Relaxed structures: Cr(110) on C-ended Ti3AlC(001) (antiperovskite structure)

The metal film is strained to fit the substrate, and the learned potential PET-MAD placed it. DFT then relaxed the substrate's upper half and the film's two nearest planes, with the rest of the film rigid.

The strained film alone (32 Cr atoms), relaxed in r2SCAN+rVV10:
32
Lattice="4.1604 4.1604 0 -8.3208 4.1604 0 0 0 25.1263" pbc="T T F"
Cr -0.916 0.635 14.183
Cr 1.164 2.715 14.183
Cr -1.436 3.235 14.183
Cr -4.037 3.755 14.183
Cr -6.637 4.275 14.183
Cr 0.644 5.316 14.183
Cr -1.956 5.835 14.183
Cr -4.556 6.356 14.183
Cr 0.124 1.675 16.237
Cr -2.476 2.195 16.237
Cr -5.077 2.715 16.237
Cr 2.204 3.755 16.237
Cr -0.396 4.275 16.237
Cr -2.996 4.795 16.237
Cr -5.597 5.315 16.237
Cr -3.517 7.396 16.237
Cr -0.916 0.635 18.301
Cr 1.164 2.715 18.301
Cr -1.436 3.235 18.301
Cr -4.037 3.755 18.301
Cr -6.637 4.275 18.301
Cr 0.644 5.315 18.301
Cr -1.956 5.835 18.301
Cr -4.557 6.355 18.301
Cr 0.124 1.675 20.384
Cr -2.477 2.195 20.384
Cr -5.077 2.715 20.384
Cr 2.204 3.755 20.384
Cr -0.396 4.275 20.384
Cr -2.996 4.795 20.384
Cr -5.597 5.315 20.384
Cr -3.517 7.396 20.384

The substrate's slab alone (6 Al, 6 C and 18 Ti atoms), relaxed in r2SCAN+rVV10:
30
Lattice="4.1604 4.1604 0 -8.3208 4.1604 0 0 0 25.1263" pbc="T T F"
Ti -2.081 2.08 5.5
Ti 2.08 2.08 5.5
Ti -2.081 6.24 5.5
Al 0 0 5.611
Al -4.16 4.16 5.611
Al 0 4.16 5.611
Ti -4.16 2.08 7.549
C -2.08 2.08 7.549
Ti 0 2.08 7.549
C 2.08 2.08 7.549
Ti -6.241 4.16 7.549
Ti -2.08 4.16 7.549
Ti 2.08 4.16 7.549
Ti -4.16 6.24 7.549
C -2.08 6.241 7.549
Al -0.001 0.002 9.632
Ti -2.085 2.085 9.621
Al -4.16 4.16 9.636
Al 0.001 4.159 9.631
Ti -6.236 6.236 9.621
Ti -2.081 6.24 9.619
Ti -0.001 2.08 11.544
Ti 2.08 4.16 11.544
Ti -4.156 2.081 11.557
Ti -6.239 4.164 11.557
Ti -2.083 4.155 11.557
Ti -4.166 6.239 11.558
C -2.081 6.24 11.843
C -2.077 2.075 11.867
C 2.075 2.086 11.866
